Relaxed structures: P63/mmc Cr2AlC(0001) on Fm-3m Pt(111)

1 cell of Cr2AlC(0001) on 1 of Pt(111), with [2-1-10] along [10-1]; the film is strained by −1.5% and −1.5% in the plane and +0.7% along its normal. The learned potential PET-MAD placed the film on the substrate, for up to three pairs of terminations. DFT then relaxed up to 6 Å on each side of the interface, with the rest of the substrate held and the rest of the film rigid, and the same atoms of each slab alone.

The interface (2 Al, 2 C, 4 Cr and 6 Pt atoms), relaxed in r2SCAN+rVV10:
14
Lattice="2.7828 0 0 -1.3914 2.4099 0 0 0 38.4" pbc="T T F"
Pt 1.393 0.808 7.18
Pt 0.001 1.607 9.471
Pt 0 0 11.723
Pt 1.38 0.818 13.97
Pt 0.008 1.623 16.249
Pt 0.04 0.01 18.618
Al 0.05 1.616 20.608
Cr 0.054 0.01 22.687
C 1.445 0.813 23.766
Cr 0.055 1.616 24.851
Al 0.051 0.011 26.942
Cr 0.055 1.619 29.045
C 1.444 0.816 30.159
Cr 0.054 0.012 31.199

The slab of Fm-3m Pt(111) alone (6 Pt atoms), relaxed in r2SCAN+rVV10:
6
Lattice="2.7828 0 0 -1.3914 2.4099 0 0 0 25.6" pbc="T T F"
Pt 1.393 0.808 7.131
Pt 0.001 1.607 9.422
Pt 0 0 11.674
Pt 1.39 0.809 13.915
Pt -0.033 1.642 16.165
Pt 2.748 0.051 18.457

The strained slab of P63/mmc Cr2AlC(0001) alone (2 Al, 2 C and 4 Cr atoms), relaxed in r2SCAN+rVV10:
8
Lattice="2.7828 0 0 -1.3914 2.4099 0 0 0 24" pbc="T T F"
Al 0.053 1.616 6.757
Cr 0.053 0.009 8.843
C 1.444 0.812 9.931
Cr 0.053 1.615 11.012
Al 0.05 0.009 13.102
Cr 0.054 1.617 15.206
C 1.443 0.813 16.319
Cr 0.053 0.01 17.359

The interface (2 Al, 2 C, 4 Cr and 6 Pt atoms), relaxed in r2SCAN+rVV10:
14
Lattice="2.7828 0 0 -1.3914 2.4099 0 0 0 38.4" pbc="T T F"
Pt 1.393 0.808 7.061
Pt 0.001 1.607 9.352
Pt 0 0 11.604
Pt 1.373 0.816 13.861
Pt -0.012 1.617 16.148
Pt 0.007 0.002 18.47
Cr 1.384 0.814 20.559
C 2.776 0.01 21.64
Cr -0.005 1.616 22.735
Al 1.388 0.812 24.833
Cr -0.005 1.616 26.921
C -0.005 0.01 28.017
Cr 1.386 0.813 29.09
Al -0.011 1.618 31.273

The strained slab of P63/mmc Cr2AlC(0001) alone (2 Al, 2 C and 4 Cr atoms), relaxed in r2SCAN+rVV10:
8
Lattice="2.7828 0 0 -1.3914 2.4099 0 0 0 24" pbc="T T F"
Cr 1.394 0.808 6.688
C 0.003 0.004 7.711
Cr 0.001 1.612 8.815
Al 1.396 0.806 10.912
Cr 0.003 1.609 13.005
C 0.002 0.004 14.101
Cr 1.393 0.806 15.173
Al -0.003 1.612 17.357
